Relaxed structures from a DFT study of an adlayer of TiCp on Si-terminated TiSi(210) (axes b < c < a)

They can include metastable forms and reference structures, such as a clean host or a free molecule. Learned potentials proposed many of the starting structures, and made any amorphous part.

A slab (C5H5Si32Ti33, net moment 1.1 μB), relaxed in rev-vdW-DF2 with the first 36 atoms held:
75
Lattice="10.9641 0 0 -4.5495 8.8918 0 0 0 27.5" pbc="T T F"
Si -0.157 1.901 6
Si 4.657 3.206 6
Si -2.432 6.347 6
Si 2.382 7.652 6
Ti 2.087 3.151 6.142
Ti 6.984 4.295 6.142
Ti -0.188 7.597 6.142
Ti 4.709 8.741 6.142
Ti 1.447 0.019 6.636
Ti 6.344 1.162 6.636
Ti -0.828 4.465 6.636
Ti 4.069 5.608 6.636
Si 3.774 1.107 6.778
Si 8.588 2.413 6.778
Si 1.499 5.553 6.778
Si 6.313 6.859 6.778
Si 8.401 0.67 8.426
Si 2.251 1.975 8.426
Si 6.126 5.116 8.426
Si -0.024 6.421 8.426
Ti -0.319 1.92 8.568
Ti 4.578 3.064 8.568
Ti -2.594 6.366 8.568
Ti 2.303 7.51 8.568
Ti 7.73 3.234 9.062
Ti 1.663 4.377 9.062
Ti 5.455 7.68 9.062
Ti -0.612 8.823 9.062
Si 6.182 1.181 9.204
Si -0.907 4.322 9.204
Si 3.907 5.627 9.204
Si -3.182 8.768 9.204
Si -0.155 0.744 10.852
Si 3.72 3.885 10.852
Si -2.43 5.19 10.852
Si 1.445 8.331 10.852
Ti 8.227 0.691 11.043
Ti 2.151 1.844 11.039
Ti 5.958 5.138 11.047
Ti -0.079 6.248 10.991
Ti 5.325 2.01 11.523
Ti -0.741 3.144 11.506
Ti 3.049 6.437 11.509
Ti -3.04 7.597 11.509
Si 7.622 3.131 11.628
Si 5.344 7.579 11.632
Si -0.763 8.834 11.56
Si 1.521 4.354 11.688
Si -1.017 7.113 13.176
Ti -0.195 0.609 13.364
Ti 3.614 3.888 13.366
Ti -2.489 5.045 13.382
Ti 1.271 8.302 13.368
Si 6.179 3.896 13.546
Si 3.903 8.347 13.523
Si 1.322 2.721 13.563
Ti 2.944 0.771 13.747
Ti 7.862 1.889 13.767
Ti 5.61 6.346 13.774
Ti 0.616 5.333 13.892
Si 5.228 1.778 14.233
Si -0.932 3.134 14.166
Si 3.003 6.245 14.158
Si -3.131 7.608 14.296
Ti -0.659 7.537 15.538
H 0.845 4.849 16.113
C 0.307 5.715 16.545
H -1.792 4.943 16.734
C -1.057 5.704 16.983
H 1.973 7.158 16.982
C 0.93 6.877 17.111
C -1.286 6.875 17.738
C -0.059 7.599 17.821
H -2.238 7.183 18.163
H 0.085 8.551 18.327

A slab (C5H5Si32Ti33, net moment 1 μB), relaxed in rev-vdW-DF2 with the first 36 atoms held:
75
Lattice="10.9641 0 0 -4.5495 8.8918 0 0 0 27.5" pbc="T T F"
Si -0.157 1.901 6
Si 4.657 3.206 6
Si -2.432 6.347 6
Si 2.382 7.652 6
Ti 2.087 3.151 6.142
Ti 6.984 4.295 6.142
Ti -0.188 7.597 6.142
Ti 4.709 8.741 6.142
Ti 1.447 0.019 6.636
Ti 6.344 1.162 6.636
Ti -0.828 4.465 6.636
Ti 4.069 5.608 6.636
Si 3.774 1.107 6.778
Si 8.588 2.413 6.778
Si 1.499 5.553 6.778
Si 6.313 6.859 6.778
Si 8.401 0.67 8.426
Si 2.251 1.975 8.426
Si 6.126 5.116 8.426
Si -0.024 6.421 8.426
Ti -0.319 1.92 8.568
Ti 4.578 3.064 8.568
Ti -2.594 6.366 8.568
Ti 2.303 7.51 8.568
Ti 7.73 3.234 9.062
Ti 1.663 4.377 9.062
Ti 5.455 7.68 9.062
Ti -0.612 8.823 9.062
Si 6.182 1.181 9.204
Si -0.907 4.322 9.204
Si 3.907 5.627 9.204
Si -3.182 8.768 9.204
Si -0.155 0.744 10.852
Si 3.72 3.885 10.852
Si -2.43 5.19 10.852
Si 1.445 8.331 10.852
Ti 8.236 0.664 11.038
Ti 2.173 1.824 11.048
Ti 5.955 5.171 10.991
Ti -0.106 6.266 11.044
Ti 5.314 1.978 11.51
Ti -0.736 3.14 11.521
Ti 3.049 6.447 11.507
Ti -3.026 7.595 11.506
Si 7.65 3.102 11.56
Si 1.516 4.347 11.628
Si -0.76 8.789 11.631
Si 5.354 7.576 11.687
Si 6.105 3.904 13.175
Ti -0.218 0.659 13.365
Ti 3.567 3.923 13.383
Ti -2.558 5.066 13.368
Ti 1.311 8.379 13.364
Si 1.293 2.732 13.545
Si -0.979 7.173 13.524
Si 3.911 8.371 13.559
Ti 7.827 1.933 13.747
Ti 2.946 0.833 13.774
Ti 0.648 5.269 13.77
Ti 5.617 6.269 13.889
Si -0.983 3.201 14.231
Si 2.924 6.304 14.164
Si -3.212 7.675 14.157
Si 5.268 1.9 14.294
Ti 6.641 3.945 15.539
H 5.352 6.743 16.103
C 5.729 5.797 16.538
H 3.863 4.56 16.707
C 4.91 4.702 16.967
H -3.092 6.289 16.997
C 7.028 5.614 17.117
C 5.712 3.826 17.73
C 7.019 4.389 17.826
H 5.393 2.874 18.15
H 7.866 3.942 18.342

A slab (C5H5Si32Ti33, net moment 1 μB), relaxed in rev-vdW-DF2 with the first 36 atoms held:
75
Lattice="10.9641 0 0 -4.5495 8.8918 0 0 0 27.5" pbc="T T F"
Si -0.157 1.901 6
Si 4.657 3.206 6
Si -2.432 6.347 6
Si 2.382 7.652 6
Ti 2.087 3.151 6.142
Ti 6.984 4.295 6.142
Ti -0.188 7.597 6.142
Ti 4.709 8.741 6.142
Ti 1.447 0.019 6.636
Ti 6.344 1.162 6.636
Ti -0.828 4.465 6.636
Ti 4.069 5.608 6.636
Si 3.774 1.107 6.778
Si 8.588 2.413 6.778
Si 1.499 5.553 6.778
Si 6.313 6.859 6.778
Si 8.401 0.67 8.426
Si 2.251 1.975 8.426
Si 6.126 5.116 8.426
Si -0.024 6.421 8.426
Ti -0.319 1.92 8.568
Ti 4.578 3.064 8.568
Ti -2.594 6.366 8.568
Ti 2.303 7.51 8.568
Ti 7.73 3.234 9.062
Ti 1.663 4.377 9.062
Ti 5.455 7.68 9.062
Ti -0.612 8.823 9.062
Si 6.182 1.181 9.204
Si -0.907 4.322 9.204
Si 3.907 5.627 9.204
Si -3.182 8.768 9.204
Si -0.155 0.744 10.852
Si 3.72 3.885 10.852
Si -2.43 5.19 10.852
Si 1.445 8.331 10.852
Ti 8.229 0.724 10.991
Ti 2.169 1.82 11.044
Ti 5.961 5.11 11.038
Ti -0.102 6.27 11.048
Ti 5.324 2.001 11.508
Ti -0.751 3.149 11.506
Ti 3.039 6.424 11.51
Ti -3.011 7.586 11.521
Si 1.516 4.343 11.631
Si 5.376 7.548 11.56
Si -0.758 8.793 11.629
Si 7.629 3.13 11.687
Si 3.831 8.349 13.176
Ti -0.283 0.621 13.367
Ti 3.587 3.933 13.364
Ti -2.493 5.105 13.365
Ti 1.293 8.368 13.383
Si 1.296 2.727 13.524
Si -0.981 7.177 13.546
Si 6.187 3.924 13.559
Ti 5.553 6.378 13.745
Ti 2.923 0.823 13.77
Ti 0.672 5.28 13.774
Ti 7.894 1.823 13.889
Si 5.2 1.857 14.166
Si -0.937 3.23 14.156
Si -3.259 7.647 14.231
Si 2.994 6.346 14.294
Ti 4.378 8.39 15.538
H 7.64 2.296 16.108
C 8.02 1.351 16.542
H 6.157 0.111 16.724
C 7.205 0.255 16.977
H -0.799 1.846 16.987
C 9.323 1.17 17.113
C 3.464 8.272 17.735
C 4.771 8.837 17.823
H 3.149 7.321 18.158
H 5.623 8.392 18.332

A slab (C5H5Si32Ti33, net moment 1.3 μB), relaxed in rev-vdW-DF2 with the first 36 atoms held:
75
Lattice="10.9641 0 0 -4.5495 8.8918 0 0 0 27.5" pbc="T T F"
Si -0.157 1.901 6
Si 4.657 3.206 6
Si -2.432 6.347 6
Si 2.382 7.652 6
Ti 2.087 3.151 6.142
Ti 6.984 4.295 6.142
Ti -0.188 7.597 6.142
Ti 4.709 8.741 6.142
Ti 1.447 0.019 6.636
Ti 6.344 1.162 6.636
Ti -0.828 4.465 6.636
Ti 4.069 5.608 6.636
Si 3.774 1.107 6.778
Si 8.588 2.413 6.778
Si 1.499 5.553 6.778
Si 6.313 6.859 6.778
Si 8.401 0.67 8.426
Si 2.251 1.975 8.426
Si 6.126 5.116 8.426
Si -0.024 6.421 8.426
Ti -0.319 1.92 8.568
Ti 4.578 3.064 8.568
Ti -2.594 6.366 8.568
Ti 2.303 7.51 8.568
Ti 7.73 3.234 9.062
Ti 1.663 4.377 9.062
Ti 5.455 7.68 9.062
Ti -0.612 8.823 9.062
Si 6.182 1.181 9.204
Si -0.907 4.322 9.204
Si 3.907 5.627 9.204
Si -3.182 8.768 9.204
Si -0.155 0.744 10.852
Si 3.72 3.885 10.852
Si -2.43 5.19 10.852
Si 1.445 8.331 10.852
Ti 8.229 0.683 11.049
Ti 2.173 1.816 11.035
Ti 5.955 5.149 11.011
Ti -0.102 6.27 11.045
Ti 5.324 1.989 11.53
Ti -0.749 3.139 11.503
Ti 3.045 6.442 11.529
Ti -3.018 7.593 11.511
Si 7.642 3.116 11.61
Si 1.508 4.347 11.618
Si 5.346 7.58 11.639
Si -0.75 8.791 11.641
Ti 3.547 3.866 13.299
Si 6.145 3.913 13.327
Ti -0.222 0.628 13.356
Ti -2.514 5.083 13.361
Ti 1.317 8.372 13.383
Si 1.273 2.705 13.5
Si -0.958 7.164 13.532
Si 3.907 8.352 13.554
Ti 2.938 0.837 13.785
Ti 7.844 1.906 13.778
Ti 0.684 5.255 13.787
Ti 5.619 6.341 13.788
Si -0.953 3.188 14.191
Si 3.018 6.213 14.247
Si -3.192 7.655 14.187
Si 5.244 1.877 14.287
Ti 4.995 4.306 15.588
H 7.665 5.161 16.814
H 5.688 6.996 16.9
C 6.641 4.978 17.133
C 5.594 5.942 17.155
C 6.113 3.736 17.583
C 4.417 5.289 17.629
H 6.661 2.801 17.669
H 3.439 5.749 17.746
C 4.739 3.93 17.892
H 4.049 3.167 18.245

A slab (C5H5Si32Ti33, net moment 1.3 μB), relaxed in rev-vdW-DF2 with the first 36 atoms held:
75
Lattice="10.9641 0 0 -4.5495 8.8918 0 0 0 27.5" pbc="T T F"
Si -0.157 1.901 6
Si 4.657 3.206 6
Si -2.432 6.347 6
Si 2.382 7.652 6
Ti 2.087 3.151 6.142
Ti 6.984 4.295 6.142
Ti -0.188 7.597 6.142
Ti 4.709 8.741 6.142
Ti 1.447 0.019 6.636
Ti 6.344 1.162 6.636
Ti -0.828 4.465 6.636
Ti 4.069 5.608 6.636
Si 3.774 1.107 6.778
Si 8.588 2.413 6.778
Si 1.499 5.553 6.778
Si 6.313 6.859 6.778
Si 8.401 0.67 8.426
Si 2.251 1.975 8.426
Si 6.126 5.116 8.426
Si -0.024 6.421 8.426
Ti -0.319 1.92 8.568
Ti 4.578 3.064 8.568
Ti -2.594 6.366 8.568
Ti 2.303 7.51 8.568
Ti 7.73 3.234 9.062
Ti 1.663 4.377 9.062
Ti 5.455 7.68 9.062
Ti -0.612 8.823 9.062
Si 6.182 1.181 9.204
Si -0.907 4.322 9.204
Si 3.907 5.627 9.204
Si -3.182 8.768 9.204
Si -0.155 0.744 10.852
Si 3.72 3.885 10.852
Si -2.43 5.19 10.852
Si 1.445 8.331 10.852
Ti 8.23 0.683 11.049
Ti 2.173 1.816 11.035
Ti 5.955 5.148 11.011
Ti -0.102 6.27 11.045
Ti 5.324 1.99 11.531
Ti -0.749 3.139 11.503
Ti 3.045 6.442 11.529
Ti -3.018 7.593 11.511
Si 7.642 3.117 11.61
Si 1.507 4.347 11.617
Si 5.346 7.579 11.639
Si -0.749 8.791 11.641
Ti 3.547 3.865 13.297
Si 6.146 3.914 13.331
Ti -0.221 0.628 13.356
Ti -2.512 5.083 13.361
Ti 1.318 8.372 13.383
Si 1.273 2.704 13.5
Si -0.956 7.164 13.531
Si 3.908 8.352 13.554
Ti 2.939 0.837 13.785
Ti 7.845 1.906 13.777
Ti 0.685 5.254 13.787
Ti 5.62 6.342 13.79
Si -0.952 3.188 14.191
Si 3.018 6.213 14.248
Si -3.189 7.655 14.186
Si 5.244 1.878 14.288
Ti 4.979 4.31 15.588
H 7.686 4.97 16.84
H 5.867 6.965 16.857
C 6.646 4.88 17.148
C 5.681 5.928 17.13
C 6.012 3.697 17.617
C 4.449 5.385 17.599
H 6.48 2.722 17.732
H 3.51 5.926 17.689
C 4.653 4.011 17.897
H 3.897 3.314 18.253

A slab (C10H10Si32Ti34), relaxed in rev-vdW-DF2 with the first 36 atoms held:
86
Lattice="10.9641 0 0 -4.5495 8.8918 0 0 0 27.5" pbc="T T F"
Si -0.157 1.901 6
Si 4.657 3.206 6
Si -2.432 6.347 6
Si 2.382 7.652 6
Ti 2.087 3.151 6.142
Ti 6.984 4.295 6.142
Ti -0.188 7.597 6.142
Ti 4.709 8.741 6.142
Ti 1.447 0.019 6.636
Ti 6.344 1.162 6.636
Ti -0.828 4.465 6.636
Ti 4.069 5.608 6.636
Si 3.774 1.107 6.778
Si 8.588 2.413 6.778
Si 1.499 5.553 6.778
Si 6.313 6.859 6.778
Si 8.401 0.67 8.426
Si 2.251 1.975 8.426
Si 6.126 5.116 8.426
Si -0.024 6.421 8.426
Ti -0.319 1.92 8.568
Ti 4.578 3.064 8.568
Ti -2.594 6.366 8.568
Ti 2.303 7.51 8.568
Ti 7.73 3.234 9.062
Ti 1.663 4.377 9.062
Ti 5.455 7.68 9.062
Ti -0.612 8.823 9.062
Si 6.182 1.181 9.204
Si -0.907 4.322 9.204
Si 3.907 5.627 9.204
Si -3.182 8.768 9.204
Si -0.155 0.744 10.852
Si 3.72 3.885 10.852
Si -2.43 5.19 10.852
Si 1.445 8.331 10.852
Ti 8.241 0.659 11.041
Ti 5.957 5.161 10.989
Ti -0.12 6.267 11.049
Ti 2.165 1.835 11.064
Ti 5.32 1.982 11.509
Ti -0.736 3.144 11.548
Si 7.651 3.101 11.55
Ti 3.061 6.452 11.497
Ti -3.01 7.6 11.54
Si -0.754 8.818 11.62
Si 1.509 4.362 11.665
Si 5.373 7.569 11.69
Si 6.113 3.89 13.193
Ti -2.555 5.077 13.322
Ti 1.337 8.368 13.342
Ti -0.212 0.655 13.387
Ti 3.579 3.885 13.372
Si -0.97 7.182 13.441
Si 1.276 2.745 13.583
Si 3.937 8.344 13.558
Ti 7.832 1.882 13.698
Ti 2.966 0.859 13.777
Ti 0.619 5.28 13.867
Ti 5.657 6.254 13.909
Si 2.975 6.271 14.115
Si 5.302 1.88 14.298
Si -1.052 3.216 14.29
Si -3.162 7.7 14.276
Ti 6.87 3.97 15.527
Ti -1.716 5.979 15.778
H 1.333 5.085 15.957
H 5.38 6.669 15.999
H 0.867 7.755 16.129
C 5.793 5.703 16.374
C 0.474 5.566 16.46
H 3.968 4.407 16.558
C 0.311 6.976 16.646
C 4.998 4.605 16.844
C 7.107 5.59 17.003
H -3.245 6.508 17.16
C -0.381 4.905 17.408
H -0.465 3.828 17.534
C -0.69 7.18 17.618
C 5.797 3.804 17.688
C 7.071 4.403 17.823
H -1.062 8.143 17.959
H 5.499 2.851 18.121
C -1.078 5.898 18.118
H 7.894 3.989 18.399
H -1.812 5.734 18.902

A slab (C10H10Si32Ti34), relaxed in rev-vdW-DF2 with the first 36 atoms held:
86
Lattice="10.9641 0 0 -4.5495 8.8918 0 0 0 27.5" pbc="T T F"
Si -0.157 1.901 6
Si 4.657 3.206 6
Si -2.432 6.347 6
Si 2.382 7.652 6
Ti 2.087 3.151 6.142
Ti 6.984 4.295 6.142
Ti -0.188 7.597 6.142
Ti 4.709 8.741 6.142
Ti 1.447 0.019 6.636
Ti 6.344 1.162 6.636
Ti -0.828 4.465 6.636
Ti 4.069 5.608 6.636
Si 3.774 1.107 6.778
Si 8.588 2.413 6.778
Si 1.499 5.553 6.778
Si 6.313 6.859 6.778
Si 8.401 0.67 8.426
Si 2.251 1.975 8.426
Si 6.126 5.116 8.426
Si -0.024 6.421 8.426
Ti -0.319 1.92 8.568
Ti 4.578 3.064 8.568
Ti -2.594 6.366 8.568
Ti 2.303 7.51 8.568
Ti 7.73 3.234 9.062
Ti 1.663 4.377 9.062
Ti 5.455 7.68 9.062
Ti -0.612 8.823 9.062
Si 6.182 1.181 9.204
Si -0.907 4.322 9.204
Si 3.907 5.627 9.204
Si -3.182 8.768 9.204
Si -0.155 0.744 10.852
Si 3.72 3.885 10.852
Si -2.43 5.19 10.852
Si 1.445 8.331 10.852
Ti 8.241 0.658 11.041
Ti 5.957 5.161 10.988
Ti -0.121 6.267 11.05
Ti 2.165 1.835 11.064
Ti 5.319 1.981 11.509
Ti -0.736 3.144 11.547
Si 7.651 3.1 11.549
Ti 3.061 6.452 11.497
Ti -3.01 7.599 11.542
Si -0.754 8.816 11.62
Si 1.509 4.361 11.665
Si 5.373 7.569 11.691
Si 6.112 3.89 13.19
Ti -2.555 5.075 13.32
Ti 1.337 8.368 13.342
Ti -0.211 0.654 13.388
Ti 3.579 3.886 13.373
Si -0.97 7.182 13.448
Si 1.277 2.745 13.583
Si 3.937 8.346 13.557
Ti 7.83 1.883 13.699
Ti 2.966 0.859 13.776
Ti 0.618 5.279 13.866
Ti 5.658 6.254 13.91
Si 2.972 6.273 14.115
Si 5.3 1.88 14.297
Si -1.05 3.214 14.287
Si -3.161 7.699 14.282
Ti 6.848 3.966 15.528
Ti -1.737 5.951 15.783
H 1.332 5.103 15.945
H 5.376 6.674 16
H 0.812 7.761 16.15
C 5.778 5.702 16.374
H 3.94 4.423 16.542
C 0.461 5.56 16.454
C 0.276 6.965 16.662
C 4.97 4.61 16.835
C 7.088 5.576 17.011
H -3.259 6.488 17.179
C -0.377 4.87 17.395
H -0.443 3.79 17.505
C -0.723 7.136 17.641
C 5.757 3.799 17.68
C 7.035 4.385 17.825
H -1.111 8.086 18
H 5.447 2.847 18.107
C -1.089 5.84 18.122
H 7.851 3.961 18.404
H -1.817 5.651 18.906

A slab (C10H10Si32Ti34), relaxed in rev-vdW-DF2 with the first 36 atoms held:
86
Lattice="10.9641 0 0 -4.5495 8.8918 0 0 0 27.5" pbc="T T F"
Si -0.157 1.901 6
Si 4.657 3.206 6
Si -2.432 6.347 6
Si 2.382 7.652 6
Ti 2.087 3.151 6.142
Ti 6.984 4.295 6.142
Ti -0.188 7.597 6.142
Ti 4.709 8.741 6.142
Ti 1.447 0.019 6.636
Ti 6.344 1.162 6.636
Ti -0.828 4.465 6.636
Ti 4.069 5.608 6.636
Si 3.774 1.107 6.778
Si 8.588 2.413 6.778
Si 1.499 5.553 6.778
Si 6.313 6.859 6.778
Si 8.401 0.67 8.426
Si 2.251 1.975 8.426
Si 6.126 5.116 8.426
Si -0.024 6.421 8.426
Ti -0.319 1.92 8.568
Ti 4.578 3.064 8.568
Ti -2.594 6.366 8.568
Ti 2.303 7.51 8.568
Ti 7.73 3.234 9.062
Ti 1.663 4.377 9.062
Ti 5.455 7.68 9.062
Ti -0.612 8.823 9.062
Si 6.182 1.181 9.204
Si -0.907 4.322 9.204
Si 3.907 5.627 9.204
Si -3.182 8.768 9.204
Si -0.155 0.744 10.852
Si 3.72 3.885 10.852
Si -2.43 5.19 10.852
Si 1.445 8.331 10.852
Ti 8.236 0.659 11.017
Ti 5.956 5.156 11.01
Ti -0.106 6.264 11.035
Ti 2.167 1.828 11.051
Ti 5.31 1.979 11.532
Ti -0.725 3.148 11.528
Ti 3.06 6.448 11.533
Ti -3.022 7.595 11.495
Si 7.649 3.103 11.565
Si 1.525 4.354 11.639
Si -0.769 8.799 11.62
Si 5.375 7.563 11.67
Si 6.119 3.897 13.23
Ti 1.28 8.352 13.315
Ti -0.241 0.671 13.378
Ti 3.573 3.928 13.407
Ti -2.548 5.068 13.366
Si 3.896 8.37 13.44
Si -1 7.16 13.487
Si 1.299 2.729 13.555
Ti 7.866 1.933 13.727
Ti 2.973 0.832 13.784
Ti 0.649 5.274 13.774
Ti 5.622 6.274 13.886
Si -3.215 7.691 14.143
Si 2.924 6.359 14.245
Si -0.973 3.224 14.253
Si 5.319 1.838 14.354
Ti 6.793 3.82 15.579
Ti 7.043 0.076 15.654
H 5.499 6.672 16.036
C 5.921 5.753 16.494
H -2.887 6.309 16.774
H 4.095 4.495 16.865
C 7.256 5.634 17
C 5.147 4.691 17.061
H 0.416 7.35 17.193
H 2.934 6.373 17.289
C 2.644 7.406 17.448
C 1.318 7.918 17.414
C 5.927 0.415 17.698
H 5.072 1.085 17.725
C 3.524 8.482 17.738
C 7.309 4.478 17.815
H 4.608 8.419 17.814
C 7.294 0.766 17.902
C 6.006 3.901 17.853
H 7.685 1.747 18.147
H 8.194 4.099 18.322
H 5.72 3.011 18.405

A slab (C15H15Si32Ti35), relaxed in rev-vdW-DF2 with the first 36 atoms held:
97
Lattice="10.9641 0 0 -4.5495 8.8918 0 0 0 27.5" pbc="T T F"
Si -0.157 1.901 6
Si 4.657 3.206 6
Si -2.432 6.347 6
Si 2.382 7.652 6
Ti 2.087 3.151 6.142
Ti 6.984 4.295 6.142
Ti -0.188 7.597 6.142
Ti 4.709 8.741 6.142
Ti 1.447 0.019 6.636
Ti 6.344 1.162 6.636
Ti -0.828 4.465 6.636
Ti 4.069 5.608 6.636
Si 3.774 1.107 6.778
Si 8.588 2.413 6.778
Si 1.499 5.553 6.778
Si 6.313 6.859 6.778
Si 8.401 0.67 8.426
Si 2.251 1.975 8.426
Si 6.126 5.116 8.426
Si -0.024 6.421 8.426
Ti -0.319 1.92 8.568
Ti 4.578 3.064 8.568
Ti -2.594 6.366 8.568
Ti 2.303 7.51 8.568
Ti 7.73 3.234 9.062
Ti 1.663 4.377 9.062
Ti 5.455 7.68 9.062
Ti -0.612 8.823 9.062
Si 6.182 1.181 9.204
Si -0.907 4.322 9.204
Si 3.907 5.627 9.204
Si -3.182 8.768 9.204
Si -0.155 0.744 10.852
Si 3.72 3.885 10.852
Si -2.43 5.19 10.852
Si 1.445 8.331 10.852
Ti 8.242 0.655 11.033
Ti 2.165 1.834 11.04
Ti 5.956 5.163 10.973
Ti -0.107 6.264 11.043
Ti 5.313 1.986 11.504
Ti -0.723 3.146 11.504
Ti 3.056 6.457 11.508
Si 7.659 3.082 11.553
Ti -3.013 7.592 11.551
Si -0.763 8.809 11.63
Si 1.523 4.37 11.659
Si 5.364 7.566 11.688
Si 6.121 3.924 13.153
Ti -2.526 5.01 13.333
Ti -0.172 0.609 13.367
Ti 3.6 3.936 13.386
Si -0.956 7.124 13.4
Ti 1.302 8.368 13.39
Si 1.332 2.716 13.488
Si 3.922 8.397 13.554
Ti 2.954 0.797 13.839
Ti 7.835 1.973 13.771
Ti 0.646 5.256 13.889
Ti 5.6 6.268 13.904
Si -0.933 3.121 14.149
Si 2.953 6.324 14.14
Si 5.292 1.916 14.238
Si -3.13 7.571 14.281
Ti 6.506 3.961 15.55
H 2.739 1.947 15.675
H 1.527 4.932 15.746
Ti -1.009 7.853 15.925
Ti -1.643 5.051 16.003
H 5.626 6.884 15.983
C 0.581 4.882 16.343
C 2.899 1.088 16.369
C 5.84 5.867 16.396
H 0.349 2.667 16.646
H 0.819 0.281 16.651
H 3.787 5.011 16.707
H 5.063 1.325 16.942
C 4.849 4.98 16.937
C 1.859 0.305 16.968
C 0.103 3.677 16.958
C 7.123 5.484 17
H -2.996 6.225 17.049
C 4.097 0.864 17.133
C 0.041 6.01 17.081
H 0.588 6.982 17.096
C 5.485 4.05 17.785
C 6.859 4.372 17.87
C -0.708 4.034 18.048
C -2.128 8.458 18.029
C -0.756 5.445 18.146
C -0.754 8.812 18.137
H 4.994 3.219 18.287
H 7.588 3.842 18.476
H -1.235 3.329 18.689
H -2.67 7.768 18.672
H -1.313 6.004 18.893
H -0.048 8.404 18.859

A slab (C15H15Si32Ti35, net moment 2.7 μB), relaxed in rev-vdW-DF2 with the first 36 atoms held:
97
Lattice="10.9641 0 0 -4.5495 8.8918 0 0 0 27.5" pbc="T T F"
Si -0.157 1.901 6
Si 4.657 3.206 6
Si -2.432 6.347 6
Si 2.382 7.652 6
Ti 2.087 3.151 6.142
Ti 6.984 4.295 6.142
Ti -0.188 7.597 6.142
Ti 4.709 8.741 6.142
Ti 1.447 0.019 6.636
Ti 6.344 1.162 6.636
Ti -0.828 4.465 6.636
Ti 4.069 5.608 6.636
Si 3.774 1.107 6.778
Si 8.588 2.413 6.778
Si 1.499 5.553 6.778
Si 6.313 6.859 6.778
Si 8.401 0.67 8.426
Si 2.251 1.975 8.426
Si 6.126 5.116 8.426
Si -0.024 6.421 8.426
Ti -0.319 1.92 8.568
Ti 4.578 3.064 8.568
Ti -2.594 6.366 8.568
Ti 2.303 7.51 8.568
Ti 7.73 3.234 9.062
Ti 1.663 4.377 9.062
Ti 5.455 7.68 9.062
Ti -0.612 8.823 9.062
Si 6.182 1.181 9.204
Si -0.907 4.322 9.204
Si 3.907 5.627 9.204
Si -3.182 8.768 9.204
Si -0.155 0.744 10.852
Si 3.72 3.885 10.852
Si -2.43 5.19 10.852
Si 1.445 8.331 10.852
Ti 8.242 0.655 11.02
Ti 2.19 1.813 10.995
Ti 5.954 5.144 11.019
Ti -0.128 6.289 11.032
Ti 5.313 1.976 11.539
Ti -0.751 3.154 11.525
Ti 3.07 6.459 11.543
Ti -3.004 7.598 11.475
Si 7.641 3.101 11.57
Si 1.513 4.405 11.578
Si 5.386 7.555 11.665
Si -0.763 8.813 11.687
Si 1.261 2.677 13.185
Si 6.107 3.882 13.254
Ti 1.319 8.337 13.341
Ti -0.237 0.651 13.41
Ti 3.523 3.886 13.419
Ti -2.531 5.046 13.372
Si 3.911 8.348 13.44
Si -0.965 7.149 13.524
Ti 7.876 1.913 13.718
Ti 0.663 5.19 13.779
Ti 2.905 0.888 13.912
Ti 5.629 6.267 13.881
Si -3.206 7.636 14.075
Si 2.925 6.328 14.285
Si 5.353 1.82 14.357
Si -0.932 3.191 14.382
Ti 1.447 2.95 15.569
Ti 6.895 3.8 15.58
Ti 7.128 0.065 15.676
H 5.739 6.706 16.043
H 2.963 0.27 16.104
C 6.154 5.791 16.514
H 0.289 0.297 16.571
C 2.384 1.102 16.553
H -2.613 6.257 16.634
C 0.997 1.05 16.91
C 7.516 5.625 16.928
H 4.313 4.636 17.023
H 3.983 2.553 17.117
C 2.947 2.244 17.208
C 5.383 4.775 17.153
H 3.053 6.344 17.259
H 0.561 7.367 17.32
C 2.798 7.38 17.45
C 1.483 7.917 17.497
C 0.704 2.178 17.708
H 4.799 8.342 17.744
C 3.715 8.434 17.709
C 6.137 0.408 17.798
C 7.577 4.483 17.762
C 7.519 0.731 17.926
H 5.299 1.088 17.906
C 1.908 2.918 17.896
C 6.259 3.958 17.9
H -0.278 2.444 18.093
H 7.935 1.705 18.159
H 8.479 4.08 18.219
H 5.978 3.092 18.493
H 2.006 3.842 18.463
